Relaxed structures: In0.5Ga0.5As0.9375Sb0.0625/AlAs0.375Sb0.625 on InP(001)

Each layer is strained to the substrate's lattice, and an alloy is one quasirandom cell.

A superlattice of the two layers (Al24As34Ga10In14Sb14), relaxed in r2SCAN:
96
Lattice="8.3226 0 0 0 8.3226 0 0 0 35.8918" pbc="T T T"
Ga 4.106 4.168 0.619
In 0.057 0.046 0.719
In 0.046 4.118 0.71
In 4.11 8.309 0.653
As 6.113 4.154 2.056
As 6.229 0.015 2.186
As 2.206 4.235 2.2
As 2.102 8.235 2.333
In 6.187 2.125 3.713
Ga 2.128 6.196 3.711
In 6.207 6.204 3.693
In 2.123 2.114 3.75
As 0.106 6.134 5.127
As 4.064 6.237 5.244
As 8.309 2.188 5.254
As 4.164 2.077 5.355
Ga 4.132 4.175 6.644
Ga 0.039 4.2 6.652
In 0.035 8.284 6.666
Ga 4.124 8.303 6.658
As 6.229 4.245 7.96
As 2.104 4.153 8.074
As 6.119 8.232 8.069
As 2.204 0.017 8.183
Ga 6.107 6.198 9.429
Ga 2.129 2.124 9.547
In 6.215 2.115 9.528
Ga 2.201 6.209 9.464
Sb 8.303 6.247 10.829
As 0.111 2.084 10.952
As 4.166 6.132 10.952
As 4.07 2.192 11.069
Ga 4.136 4.197 12.511
In 4.147 8.289 12.484
In 0.035 0.042 12.572
In 0.022 4.127 12.568
As 6.132 4.155 13.981
As 2.189 4.271 14.042
As 6.229 0.017 14.069
As 2.114 8.215 14.129
In 2.112 2.103 15.522
In 6.212 2.109 15.622
Ga 2.111 6.221 15.56
In 6.23 6.223 15.606
As 0.05 2.097 17.137
As 0.14 6.222 17.056
As 4.036 6.237 17.099
As 4.112 2.086 17.176
Al 0.136 8.305 18.445
Al 0.137 4.178 18.476
Al 4.038 4.165 18.48
Al 4.037 8.32 18.468
Sb 6.242 4.17 19.924
Sb 6.246 8.313 19.909
As 2.087 0.01 19.969
As 2.092 4.152 19.986
Al 2.149 6.245 21.337
Al 2.087 2.078 21.389
Al 6.245 2.077 21.511
Al 6.145 6.246 21.5
As 0.03 2.079 22.834
As 4.137 2.079 22.83
Sb 0.028 6.244 22.928
As 4.108 6.244 22.86
Al 4.145 0.01 24.226
Al 4.144 4.152 24.227
Al 0.009 0.144 24.356
Al 0.009 4.018 24.355
Sb 2.12 0.048 25.894
Sb 6.197 0.045 25.898
Sb 2.118 4.113 25.899
Sb 6.199 4.117 25.902
Al 2.078 6.245 27.418
Al 2.194 2.077 27.549
Al 6.246 6.245 27.462
Al 6.111 2.078 27.585
Sb 0.019 2.069 29.048
As 4.124 2.078 29.05
Sb 4.135 6.244 29.042
Sb 0.03 6.253 29.061
Al 4.064 0.116 30.535
Al 4.066 4.045 30.524
Al 0.115 4.152 30.646
Al 0.11 0.009 30.69
As 2.15 0.041 32.094
Sb 6.186 0.051 32.107
As 2.135 4.118 32.059
Sb 6.21 4.108 32.064
Al 2.218 6.224 33.4
Al 2.108 2.098 33.539
Al 6.071 6.221 33.591
Al 6.23 2.1 33.759
Sb 0.033 6.246 34.866
As 0.07 2.08 34.964
As 4.101 2.167 35.047
As 4.089 6.151 35.014
